Relaxed structures from a DFT study of interstitial H in amorphous In-Ga-Zn oxide (In:Ga:Zn = 1:3:2)

They can include metastable forms and reference structures, such as a clean host or a free molecule. Learned potentials proposed many of the starting structures, and made any amorphous part.

A periodic cell (Ga36HIn12O96Zn24, charge +1), relaxed in r2SCAN:
169
Lattice="12.8426 0 0 0 12.8426 0 0 0 12.8426" pbc="T T T"
O 8.301 11.739 0.014
In 2.184 3.079 0.134
O 7.088 1.356 0.302
Ga 5.949 2.833 0.307
O 3.974 8.588 0.315
Ga 10.088 12.092 0.305
In 3.467 6.458 0.44
Zn 10.129 7.725 0.392
O 6.335 9.843 0.403
In 8.869 2.608 0.506
Zn 0.077 5.819 0.498
Zn 12.043 2.796 0.68
O 7.284 4.06 0.683
O 0.741 12.048 0.802
O 10.459 3.835 0.927
O 1.558 6.902 1.145
O 4.408 2.982 1.248
O 2.241 1.274 1.259
O 0.67 4.085 1.305
In 7.299 6.074 1.33
O 9.729 9.386 1.3
In 4.434 10.483 1.303
Ga 7.136 12.611 1.282
O 11.337 6.559 1.362
Zn 0.674 8.477 1.477
Zn 7.79 9.501 1.695
O 5.351 12.49 1.896
Zn 4.093 1.168 2.004
O 10.754 11.965 1.994
Ga 10.53 5.142 2.243
O 4.239 5.805 2.24
O 6.995 7.816 2.332
Ga 1.076 11.268 2.445
O 8.954 1.515 2.453
O 12.67 9.848 2.506
Ga 10.845 10.124 2.51
O 2.669 10.388 2.541
O 7.768 11.469 2.627
O 11.921 1.913 2.697
O 8.815 5.512 2.747
Zn 1.025 1.575 2.753
Zn 5.101 4.069 2.856
Ga 10.587 0.717 2.951
Zn 0.671 4.834 3.1
O 6.315 2.505 3.321
O 5.191 9.764 3.284
Zn 6.027 11.46 3.676
O 1.142 12.639 3.675
O 11.561 4.737 3.777
Ga 3.331 6.17 3.768
O 3.497 1.693 3.861
Ga 8.072 2.251 3.908
O 1.51 6.366 3.913
Zn 5.944 7.896 3.891
O 1.141 3.132 4.03
O 6.346 5.36 4.204
O 10.11 10.016 4.178
Zn 8.892 11.569 4.317
Zn 12.064 2.949 4.534
O 3.828 4.473 4.465
Ga 8.173 5.245 4.486
In 3.463 9.755 4.469
O 10.206 0.151 4.625
Ga 2.646 0.143 4.705
O 4.031 7.598 4.731
O 4.467 12.294 4.705
In 5.452 1.323 4.86
O 8.913 3.575 4.857
O 11.838 7.58 4.975
Ga 2.693 3.048 5.105
Ga 0.823 7.606 5.118
O 1.536 9.299 5.184
O 7.229 11.463 5.314
Zn 11.049 5.839 5.368
O 7.532 1.384 5.498
O 7.036 8.34 5.513
Ga 10.887 9.06 5.514
O 9.169 6.329 5.61
Ga 5.402 4.643 5.697
O 2.483 11.54 5.952
O 2.227 1.421 6.053
O 4.886 2.858 6.186
Ga 6.587 9.961 6.186
Zn 11.017 0.151 6.349
H 1.896 4.924 6.255
O 4.751 10.041 6.261
O 11.996 2.189 6.431
Ga 0.891 10.713 6.415
O 2.115 4.051 6.619
Ga 8.367 7.644 6.594
O 12.079 9.933 6.558
Zn 8.148 3.058 6.75
O 1.52 6.88 6.676
Zn 3.508 7.29 6.659
O 7.006 4.634 6.753
Ga 4.198 11.738 6.791
O 12.031 5.073 6.878
O 9.683 8.888 6.922
O 5.4 0.291 7.027
O 4.571 5.693 7.004
O 12.815 12.444 7.011
Ga 0.769 1.337 7.119
In 7.574 12.785 7.135
O 9.565 12.335 7.4
Ga 11.418 3.527 7.691
Ga 5.304 1.99 7.81
O 7.35 10.541 7.787
Ga 0.48 5.952 7.895
O 9.598 3.482 8.014
Zn 9.628 10.542 8.023
O 7.123 1.915 8.233
Zn 3.366 4.541 8.19
O 7.491 7.508 8.237
In 6.342 5.763 8.333
O 3.7 8.275 8.305
Zn 12.374 9.012 8.285
O 1.166 10.228 8.288
O 3.715 11.511 8.557
Ga 2.898 9.879 8.778
O 1.017 1.249 8.93
O 4.111 2.868 8.874
O 12.356 7.218 8.882
O 1.776 5.298 9.038
In 0.009 12.105 9.219
O 12.133 3.619 9.341
O 11.372 10.413 9.269
In 6.983 9.244 9.368
Ga 9.143 4.091 9.691
O 4.705 5.741 9.66
O 11.478 0.809 9.934
Ga 4.149 7.522 9.937
O 7.486 5.035 10.001
O 8.457 0.121 10.245
O 5.334 0.698 10.185
Zn 7.114 1.604 10.225
Ga 12.804 2.172 10.204
O 10.044 5.604 10.245
O 8.81 10.013 10.282
Ga 11.568 6.592 10.441
Ga 4.236 2.118 10.548
O 3.449 9.758 10.51
O 6.286 10.854 10.531
O 5.822 8.064 10.615
In 4.415 11.691 10.608
Ga 9.922 1.098 10.77
Ga 1.777 5.682 10.806
Ga 10.558 9.742 10.795
O 8.914 2.693 10.9
Zn 8.473 6.386 11.039
O 2.763 7.226 11.119
Ga 7.868 11.461 11.091
O 1.041 11.999 11.055
Zn 5.715 5.076 11.2
O 5.602 3.136 11.352
O 0.06 5.827 11.418
O 10.843 8.049 11.351
O 2.848 1.592 11.553
Zn 2.438 9.043 11.944
O 0.301 2.358 11.998
O 2.849 4.768 12.021
O 11.113 11.04 12.022
Ga 0.121 10.982 12.288
Ga 2.108 0.09 12.524
Ga 5.751 8.291 12.483
O 0.666 9.285 12.512
O 10.231 1.028 12.637
O 3.577 11.767 12.559
O 5.613 6.372 12.695
O 8.323 7.173 12.673

A periodic cell (Ga36HIn12O96Zn24, charge +1), relaxed in HSE06:
169
Lattice="12.8426 0 0 0 12.8426 0 0 0 12.8426" pbc="T T T"
O 8.287 11.729 0.001
In 2.161 3.08 0.113
O 7.093 1.357 0.337
Ga 5.958 2.834 0.314
O 3.958 8.585 0.313
Ga 10.067 12.088 0.307
In 3.465 6.456 0.449
Zn 10.142 7.728 0.397
O 6.313 9.828 0.41
In 8.863 2.599 0.538
Zn 0.084 5.825 0.491
Zn 12.042 2.809 0.686
O 7.289 4.06 0.688
O 0.763 12.048 0.799
O 10.446 3.824 0.939
O 1.561 6.92 1.123
O 2.237 1.291 1.241
O 4.422 2.978 1.253
O 0.668 4.09 1.304
In 7.314 6.075 1.318
O 9.733 9.384 1.31
In 4.422 10.476 1.299
Ga 7.106 12.586 1.265
O 11.334 6.542 1.359
Zn 0.691 8.503 1.459
Zn 7.786 9.486 1.688
O 5.331 12.474 1.882
Zn 4.086 1.177 2.004
O 10.737 11.968 1.991
Ga 10.524 5.138 2.244
O 4.223 5.802 2.244
O 6.999 7.799 2.332
Ga 1.088 11.272 2.441
O 8.971 1.541 2.479
O 12.673 9.865 2.498
Ga 10.85 10.131 2.509
O 2.668 10.373 2.539
O 7.753 11.473 2.617
O 11.927 1.898 2.707
O 8.811 5.508 2.748
Zn 1.034 1.576 2.754
Zn 5.085 4.063 2.864
Ga 10.586 0.716 2.956
Zn 0.661 4.837 3.105
O 6.308 2.497 3.33
O 5.178 9.761 3.278
Zn 6.015 11.454 3.672
O 1.168 12.639 3.664
O 11.551 4.738 3.781
Ga 3.331 6.167 3.775
O 3.49 1.698 3.866
Ga 8.059 2.253 3.917
O 1.513 6.377 3.903
Zn 5.948 7.9 3.889
O 1.139 3.139 4.027
O 6.343 5.35 4.224
O 10.125 10.014 4.177
Zn 8.887 11.557 4.303
Zn 12.067 2.947 4.528
O 3.823 4.474 4.475
Ga 8.168 5.248 4.482
In 3.462 9.737 4.461
O 10.209 0.134 4.62
Ga 2.65 0.149 4.712
O 4.028 7.594 4.731
O 4.472 12.317 4.709
In 5.443 1.336 4.861
O 8.886 3.578 4.865
O 11.849 7.587 4.989
Ga 2.681 3.051 5.103
Ga 0.832 7.607 5.12
O 1.551 9.296 5.193
O 7.226 11.452 5.308
Zn 11.046 5.85 5.375
O 7.517 1.376 5.493
O 7.038 8.347 5.513
Ga 10.897 9.066 5.519
O 9.157 6.33 5.613
Ga 5.4 4.643 5.71
O 2.207 1.427 6.047
O 2.483 11.552 5.956
O 4.89 2.855 6.188
O 4.745 10.049 6.238
Ga 6.577 9.961 6.183
H 1.914 4.928 6.266
Zn 11.003 0.138 6.353
O 11.995 2.193 6.434
Ga 0.903 10.714 6.424
O 2.122 4.052 6.618
Ga 8.367 7.653 6.59
O 12.097 9.927 6.556
O 1.525 6.868 6.669
Zn 3.511 7.28 6.666
Zn 8.149 3.065 6.757
O 6.99 4.623 6.779
Ga 4.199 11.737 6.786
O 12.03 5.08 6.889
O 9.684 8.894 6.915
O 5.399 0.286 7.031
O 4.573 5.687 7.017
O 12.806 12.44 7.021
Ga 0.756 1.33 7.116
In 7.564 12.778 7.104
O 9.539 12.326 7.393
Ga 11.42 3.532 7.69
Ga 5.313 1.989 7.8
O 7.327 10.53 7.785
Ga 0.486 5.954 7.896
O 9.604 3.488 8.018
Zn 9.612 10.542 8.037
O 7.124 1.893 8.223
Zn 3.366 4.519 8.194
O 7.48 7.514 8.227
In 6.351 5.765 8.338
O 3.704 8.28 8.308
Zn 12.389 9.026 8.293
O 1.182 10.236 8.288
O 3.743 11.5 8.555
Ga 2.909 9.883 8.778
O 1.001 1.242 8.924
O 4.13 2.849 8.883
O 12.368 7.224 8.878
O 1.779 5.299 9.04
In 0.007 12.115 9.223
O 12.137 3.607 9.333
O 11.387 10.423 9.278
In 6.981 9.242 9.363
Ga 9.152 4.092 9.692
O 4.726 5.744 9.659
Ga 4.155 7.512 9.926
O 11.479 0.805 9.956
O 7.5 5.044 10
O 5.345 0.686 10.23
Zn 7.129 1.581 10.203
Ga 12.8 2.168 10.201
O 10.064 5.601 10.233
O 8.475 0.114 10.256
O 8.822 10.015 10.253
Ga 11.574 6.604 10.433
O 3.441 9.775 10.509
O 6.298 10.845 10.528
Ga 4.251 2.11 10.559
O 5.813 8.081 10.61
In 4.432 11.678 10.607
Ga 9.924 1.106 10.783
Ga 1.779 5.69 10.805
Ga 10.565 9.751 10.794
O 8.916 2.692 10.887
Zn 8.504 6.378 11.04
O 2.774 7.224 11.103
Ga 7.878 11.454 11.075
O 1.026 12.016 11.056
Zn 5.726 5.077 11.201
O 10.837 8.056 11.338
O 5.591 3.143 11.372
O 0.065 5.849 11.409
O 2.843 1.6 11.545
Zn 2.43 9.029 11.926
O 0.291 2.38 11.989
O 2.828 4.78 12.04
O 11.106 11.042 12.032
Ga 0.117 11.002 12.29
Ga 2.122 0.092 12.516
Ga 5.722 8.292 12.475
O 0.663 9.309 12.499
O 3.584 11.77 12.547
O 10.206 1.023 12.646
O 5.612 6.382 12.698
O 8.349 7.147 12.679

A periodic cell (Ga36In12O96Zn24), relaxed in r2SCAN:
168
Lattice="12.8426 0 0 0 12.8426 0 0 0 12.8426" pbc="T T T"
In 2.203 3.11 0.14
O 8.332 11.78 0.075
O 7.083 1.365 0.318
Ga 5.954 2.851 0.336
O 3.999 8.618 0.302
Ga 10.129 12.109 0.297
Zn 10.152 7.737 0.368
O 6.362 9.86 0.441
In 8.867 2.599 0.493
Zn 0.095 5.843 0.505
In 3.482 6.49 0.462
Zn 12.052 2.815 0.692
O 7.298 4.073 0.686
O 0.746 12.081 0.724
O 10.447 3.833 0.912
O 1.567 6.948 1.124
O 2.249 1.291 1.242
O 4.409 2.999 1.272
O 0.682 4.104 1.321
In 7.308 6.088 1.348
O 11.325 6.542 1.348
O 9.732 9.381 1.308
In 4.439 10.508 1.299
Ga 7.156 12.636 1.331
Zn 0.734 8.548 1.427
Zn 7.806 9.507 1.733
O 5.353 12.492 1.889
Zn 4.098 1.177 2.02
O 10.778 11.985 1.99
Ga 10.511 5.136 2.228
O 4.186 5.78 2.282
O 7 7.82 2.381
O 12.672 9.883 2.433
Ga 1.065 11.306 2.377
O 8.947 1.506 2.45
Ga 10.854 10.145 2.493
O 2.639 10.388 2.486
Zn 1.041 1.608 2.745
O 11.924 1.932 2.674
O 7.772 11.482 2.673
O 8.8 5.491 2.764
Ga 10.598 0.733 2.95
Zn 5.069 4.057 2.902
Zn 0.643 4.83 3.123
O 6.306 2.478 3.324
O 5.129 9.767 3.291
O 1.129 12.656 3.618
Zn 6.025 11.434 3.7
O 3.482 1.704 3.843
O 11.528 4.719 3.765
Ga 3.283 6.154 3.813
Ga 8.058 2.213 3.922
O 1.467 6.377 3.898
Zn 5.878 7.936 3.892
O 1.12 3.128 4.049
O 6.306 5.293 4.22
O 10.153 10.059 4.172
Zn 8.921 11.601 4.374
Zn 12.048 2.95 4.548
Ga 8.138 5.217 4.495
In 3.373 9.768 4.467
O 10.244 0.2 4.636
O 3.759 4.47 4.555
Ga 2.618 0.132 4.678
O 3.975 7.6 4.748
O 4.458 12.294 4.682
In 5.425 1.316 4.872
O 8.877 3.551 4.881
O 11.806 7.554 4.904
Ga 0.789 7.604 5.112
O 1.4 9.332 5.105
Ga 2.636 3.057 5.172
Zn 11.001 5.834 5.337
O 7.235 11.397 5.32
O 7.522 1.327 5.496
Ga 10.867 9.007 5.472
O 9.125 6.332 5.594
O 6.937 8.3 5.55
Ga 5.387 4.619 5.739
O 2.464 11.475 5.869
O 2.291 1.339 6.046
O 4.912 2.84 6.22
Ga 6.512 9.935 6.215
O 4.679 10.041 6.238
Zn 11.143 0.29 6.353
Ga 0.818 10.741 6.408
O 12.025 2.239 6.456
Ga 8.317 7.64 6.589
O 11.997 9.867 6.631
O 1.481 6.976 6.703
Zn 3.466 7.233 6.681
Ga 4.157 11.754 6.749
Zn 8.107 3.023 6.762
O 1.846 3.702 6.826
O 6.995 4.641 6.788
O 11.973 5.091 6.841
O 9.609 8.916 6.833
O 5.398 0.267 7.008
O 4.499 5.618 7.044
O 12.825 12.386 7.025
In 7.596 12.685 7.141
Ga 1.048 2.013 7.213
O 9.632 12.329 7.311
Ga 11.355 3.567 7.677
Zn 10.195 10.589 7.747
Ga 5.328 1.936 7.833
Ga 0.534 5.842 7.814
O 7.162 10.585 7.81
O 9.556 3.482 8.034
Zn 3.253 4.402 8.08
O 7.157 1.843 8.226
O 1.23 10.158 8.226
O 7.495 7.499 8.254
O 3.787 8.258 8.285
In 6.308 5.765 8.364
Zn 12.538 8.921 8.355
O 3.68 11.549 8.53
Ga 2.966 9.862 8.706
O 1.07 1.405 8.935
O 4.159 2.864 8.881
O 12.39 7.116 8.859
O 1.824 5.31 9.031
In 0.13 12.239 9.114
O 12.158 3.695 9.291
O 11.47 10.361 9.292
In 7.063 9.272 9.384
Ga 9.111 4.089 9.715
O 4.737 5.787 9.72
O 11.521 0.871 9.908
O 7.485 5.043 10.028
Ga 4.198 7.569 9.957
O 5.356 0.718 10.173
Zn 7.168 1.518 10.208
Ga 12.807 2.263 10.205
O 8.521 0.054 10.275
O 10.053 5.572 10.288
Ga 11.601 6.542 10.426
O 3.513 9.742 10.452
O 8.785 9.915 10.495
Ga 4.27 2.146 10.564
O 5.884 8.093 10.639
O 6.308 10.877 10.569
In 4.439 11.696 10.565
Ga 9.962 1.082 10.763
Ga 1.821 5.71 10.793
Ga 10.576 9.719 10.777
O 8.904 2.655 10.889
Zn 8.485 6.401 11.05
O 1.075 12.048 10.976
O 2.79 7.256 11.12
Zn 5.716 5.102 11.242
Ga 7.893 11.424 11.174
O 10.896 8.022 11.338
O 5.588 3.17 11.396
O 0.101 5.808 11.423
O 2.866 1.624 11.55
Zn 2.484 9.085 11.907
O 0.309 2.426 11.993
O 2.874 4.801 12.04
O 11.126 11.046 12.002
Ga 0.141 11.021 12.191
O 0.708 9.336 12.447
Ga 2.136 0.119 12.496
Ga 5.789 8.318 12.492
O 3.58 11.766 12.514
O 10.272 1.044 12.629
O 5.624 6.401 12.745
O 8.333 7.178 12.692

A periodic cell (Ga36In12O96Zn24), relaxed in HSE06:
168
Lattice="12.8426 0 0 0 12.8426 0 0 0 12.8426" pbc="T T T"
In 2.184 3.114 0.121
O 8.313 11.769 0.062
Ga 5.96 2.855 0.343
O 3.981 8.617 0.299
Ga 10.105 12.105 0.296
O 7.087 1.369 0.356
Zn 10.165 7.737 0.378
O 6.338 9.846 0.448
In 8.861 2.592 0.529
Zn 0.104 5.853 0.504
In 3.48 6.488 0.476
Zn 12.053 2.83 0.699
O 7.301 4.074 0.694
O 0.766 12.083 0.719
O 10.437 3.823 0.923
O 1.573 6.966 1.111
O 2.248 1.309 1.224
O 4.423 2.998 1.28
O 0.684 4.109 1.32
In 7.321 6.091 1.338
O 11.324 6.525 1.35
O 9.737 9.382 1.313
In 4.422 10.5 1.295
Ga 7.119 12.606 1.308
Zn 0.759 8.579 1.413
Zn 7.804 9.489 1.719
O 5.327 12.475 1.87
Zn 4.092 1.188 2.02
O 10.759 11.99 1.984
Ga 10.506 5.131 2.231
O 4.176 5.782 2.288
O 7.004 7.805 2.383
O 12.672 9.902 2.426
Ga 1.073 11.311 2.372
O 8.971 1.54 2.477
Ga 10.858 10.154 2.49
O 2.63 10.369 2.481
Zn 1.054 1.611 2.746
O 11.935 1.921 2.683
O 7.753 11.492 2.663
O 8.795 5.486 2.764
Zn 5.058 4.051 2.913
Ga 10.6 0.734 2.952
Zn 0.637 4.831 3.128
O 6.301 2.468 3.337
O 5.109 9.766 3.286
O 1.156 12.657 3.605
Zn 6.014 11.426 3.696
O 3.479 1.706 3.849
O 11.519 4.719 3.77
Ga 3.286 6.15 3.822
Ga 8.048 2.212 3.933
O 1.473 6.381 3.894
Zn 5.88 7.944 3.889
O 1.123 3.135 4.049
O 6.305 5.278 4.242
O 10.162 10.052 4.166
Zn 8.919 11.591 4.357
Zn 12.056 2.949 4.544
Ga 8.135 5.215 4.49
In 3.368 9.756 4.465
O 10.254 0.183 4.63
O 3.757 4.469 4.565
Ga 2.625 0.133 4.681
O 3.972 7.598 4.749
O 4.464 12.312 4.682
In 5.42 1.322 4.875
O 8.854 3.55 4.892
O 11.816 7.558 4.919
Ga 0.798 7.601 5.114
O 1.413 9.326 5.115
Ga 2.632 3.056 5.171
Zn 10.999 5.842 5.345
O 7.236 11.386 5.313
O 7.511 1.314 5.492
O 6.943 8.31 5.546
Ga 10.877 9.013 5.471
O 9.113 6.324 5.599
Ga 5.386 4.614 5.753
O 2.466 11.478 5.867
O 2.274 1.339 6.037
O 4.912 2.834 6.219
Ga 6.506 9.936 6.212
O 4.677 10.049 6.218
Zn 11.136 0.283 6.354
Ga 0.827 10.739 6.422
O 12.029 2.244 6.461
Ga 8.318 7.648 6.581
O 12.005 9.867 6.628
O 1.487 6.962 6.698
Zn 3.47 7.224 6.69
Ga 4.158 11.753 6.746
Zn 8.112 3.028 6.772
O 1.856 3.69 6.827
O 6.978 4.623 6.817
O 9.615 8.914 6.823
O 11.977 5.095 6.85
O 5.396 0.263 7.009
O 12.814 12.37 7.045
O 4.502 5.611 7.055
In 7.591 12.675 7.113
Ga 1.045 2.019 7.21
O 9.617 12.32 7.303
Ga 11.358 3.573 7.678
Zn 10.199 10.587 7.749
Ga 5.335 1.933 7.822
Ga 0.535 5.851 7.821
O 7.145 10.582 7.806
O 9.564 3.487 8.039
Zn 3.254 4.385 8.086
O 7.157 1.818 8.214
O 7.482 7.508 8.239
O 1.244 10.149 8.221
O 3.798 8.266 8.284
In 6.322 5.768 8.369
Zn 12.542 8.933 8.359
O 3.701 11.541 8.528
Ga 2.975 9.864 8.706
O 1.054 1.409 8.928
O 4.175 2.845 8.887
O 12.397 7.123 8.861
O 1.823 5.305 9.034
In 0.118 12.261 9.12
O 12.161 3.691 9.285
O 11.47 10.363 9.296
In 7.062 9.273 9.375
Ga 9.119 4.09 9.718
O 4.761 5.794 9.717
O 11.519 0.878 9.926
Ga 4.205 7.562 9.945
O 7.501 5.056 10.028
O 5.367 0.709 10.218
Zn 7.184 1.49 10.182
Ga 12.803 2.268 10.203
O 8.541 0.046 10.284
O 10.071 5.567 10.281
Ga 11.606 6.551 10.423
O 3.507 9.757 10.449
O 8.788 9.911 10.473
Ga 4.283 2.139 10.573
O 5.877 8.111 10.633
O 6.316 10.872 10.561
In 4.452 11.685 10.563
Ga 9.961 1.093 10.777
Ga 1.823 5.718 10.792
Ga 10.576 9.723 10.778
O 8.901 2.653 10.876
O 1.054 12.064 10.973
Zn 8.516 6.398 11.051
O 2.8 7.255 11.099
Zn 5.725 5.106 11.243
Ga 7.902 11.415 11.156
O 10.889 8.026 11.331
O 5.569 3.182 11.416
O 0.108 5.832 11.419
O 2.861 1.634 11.542
Zn 2.474 9.072 11.886
O 0.301 2.45 11.985
O 11.118 11.05 12.007
O 2.854 4.816 12.058
Ga 0.134 11.04 12.192
O 0.706 9.359 12.438
Ga 2.147 0.123 12.488
Ga 5.758 8.322 12.482
O 3.583 11.769 12.5
O 10.244 1.04 12.638
O 5.621 6.414 12.747
O 8.358 7.153 12.701

A periodic cell (Ga36HIn12O96Zn24, charge +1), relaxed in r2SCAN:
169
Lattice="12.8426 0 0 0 12.8426 0 0 0 12.8426" pbc="T T T"
Ga 6.003 8.034 0.038
In 2.075 3.128 0.056
Ga 10.279 12.14 0.217
O 7.117 1.322 0.303
Ga 6.019 2.832 0.297
In 8.942 2.553 0.438
In 3.472 6.458 0.439
Zn 10.043 7.729 0.379
O 4.141 8.58 0.381
O 6.397 9.91 0.359
Zn 0.058 5.962 0.529
O 7.399 4.002 0.616
Zn 12.047 2.863 0.682
O 0.795 12.095 0.705
O 10.447 3.847 0.915
O 2.268 1.363 1.22
O 1.587 6.945 1.166
O 0.648 4.154 1.294
O 11.236 6.547 1.326
In 4.394 10.541 1.308
O 4.594 2.964 1.39
In 7.312 5.908 1.389
O 9.74 9.332 1.414
Zn 8.062 10.241 1.352
Zn 1.004 8.648 1.525
Ga 7.074 0.368 1.899
O 10.877 11.959 1.941
O 6.521 7.695 1.96
O 5.264 12.485 1.956
Zn 4.056 1.175 2.069
Ga 10.492 5.135 2.236
O 9.067 1.457 2.327
O 4.059 5.829 2.312
O 2.566 10.255 2.439
Ga 1.074 11.333 2.371
O 12.721 9.894 2.454
Ga 10.924 10.132 2.505
Zn 1.082 1.648 2.742
O 11.976 1.928 2.667
O 7.79 11.666 2.706
O 8.787 5.5 2.821
Ga 10.679 0.697 2.854
Zn 4.895 4.159 2.853
Zn 0.636 4.853 3.103
O 6.734 1.61 3.302
O 5.09 9.82 3.256
O 1.212 12.687 3.587
Zn 5.87 8.059 3.711
Zn 6.011 11.432 3.728
O 11.526 4.731 3.753
O 3.574 1.74 3.908
Ga 3.205 6.212 3.854
O 1.397 6.399 3.941
O 1.13 3.153 4.04
O 6.329 4.847 4.086
Ga 8.461 1.809 4.17
O 10.283 10.234 4.217
Zn 12.043 2.974 4.537
Ga 8.149 4.993 4.529
In 3.339 9.758 4.486
Zn 8.905 11.575 4.485
O 10.022 0.467 4.581
O 3.719 4.509 4.569
Ga 2.646 0.15 4.719
O 4.447 12.273 4.748
O 3.957 7.631 4.764
O 9.022 3.407 4.9
O 11.753 7.577 4.879
In 5.516 1.244 4.956
O 1.359 9.349 5.105
Ga 2.635 3.067 5.177
Ga 0.731 7.626 5.152
Zn 10.965 5.849 5.311
O 6.931 8.336 5.389
O 7.198 11.396 5.368
Ga 10.852 9.036 5.479
O 9.066 6.258 5.555
Ga 5.36 4.562 5.703
O 7.583 1.347 5.789
O 2.441 11.483 5.896
O 2.255 1.362 6.049
O 4.918 2.804 6.218
Ga 6.483 9.905 6.242
O 4.647 10.007 6.24
Zn 11.083 0.344 6.381
O 12.002 2.239 6.449
Ga 0.802 10.72 6.425
Ga 8.27 7.623 6.48
O 7.017 4.671 6.674
O 1.454 7.021 6.744
Zn 3.464 7.234 6.716
O 12.003 9.788 6.686
O 1.84 3.735 6.828
O 11.96 5.106 6.808
O 9.52 8.945 6.751
Ga 4.15 11.729 6.766
Zn 8.074 3.01 6.856
O 4.505 5.596 7.004
O 12.756 12.342 7.007
O 5.389 0.253 7.066
Ga 1.036 2.063 7.216
O 9.608 12.216 7.198
In 7.57 12.653 7.311
Ga 11.33 3.594 7.648
Ga 0.507 5.838 7.825
Zn 10.258 10.536 7.783
Ga 5.292 1.934 7.865
O 7.006 10.569 7.896
O 9.548 3.502 8.064
Zn 3.247 4.439 8.1
O 7.412 7.539 8.141
O 1.283 10.124 8.232
O 7.083 1.933 8.348
In 6.301 5.77 8.293
O 3.87 8.213 8.331
Zn 12.616 8.877 8.388
O 3.702 11.508 8.551
Ga 3.021 9.805 8.711
O 1.075 1.407 8.918
O 4.102 2.863 8.889
O 12.341 7.088 8.882
O 1.813 5.337 9.034
In 0.157 12.23 9.099
O 12.168 3.724 9.248
O 11.56 10.357 9.299
In 7.065 9.217 9.461
Ga 9.106 4.13 9.733
O 4.749 5.801 9.673
O 11.507 0.888 9.801
O 7.457 5.043 9.97
O 8.489 0.162 10.12
Ga 4.325 7.6 10.059
O 5.327 0.679 10.156
Ga 12.789 2.273 10.155
Zn 7.096 1.651 10.301
O 8.893 10.004 10.27
O 9.995 5.604 10.382
O 3.661 9.68 10.449
Ga 4.229 2.099 10.543
Ga 11.568 6.543 10.47
In 4.494 11.663 10.552
Ga 9.962 1.139 10.663
Ga 1.824 5.75 10.79
O 6.025 8.022 10.827
Ga 10.64 9.718 10.765
O 6.398 10.841 10.822
O 8.919 2.694 10.909
O 1.133 12.046 10.948
Ga 8.066 11.513 11.048
Zn 8.353 6.412 11.061
Zn 5.662 5.021 11.166
O 2.863 7.243 11.166
O 5.63 3.071 11.349
O 0.109 5.854 11.444
O 10.85 8.029 11.378
O 2.832 1.625 11.543
O 0.247 2.439 11.949
O 2.873 4.762 11.991
Zn 2.657 9.086 11.956
O 11.26 10.989 11.999
Ga 0.264 10.975 12.17
H 6.387 10.319 12.273
Ga 2.169 0.12 12.486
O 10.345 1.048 12.513
O 0.886 9.332 12.493
O 3.591 11.732 12.494
O 5.564 6.132 12.748
O 8.165 7.218 12.707
O 8.556 11.632 12.796
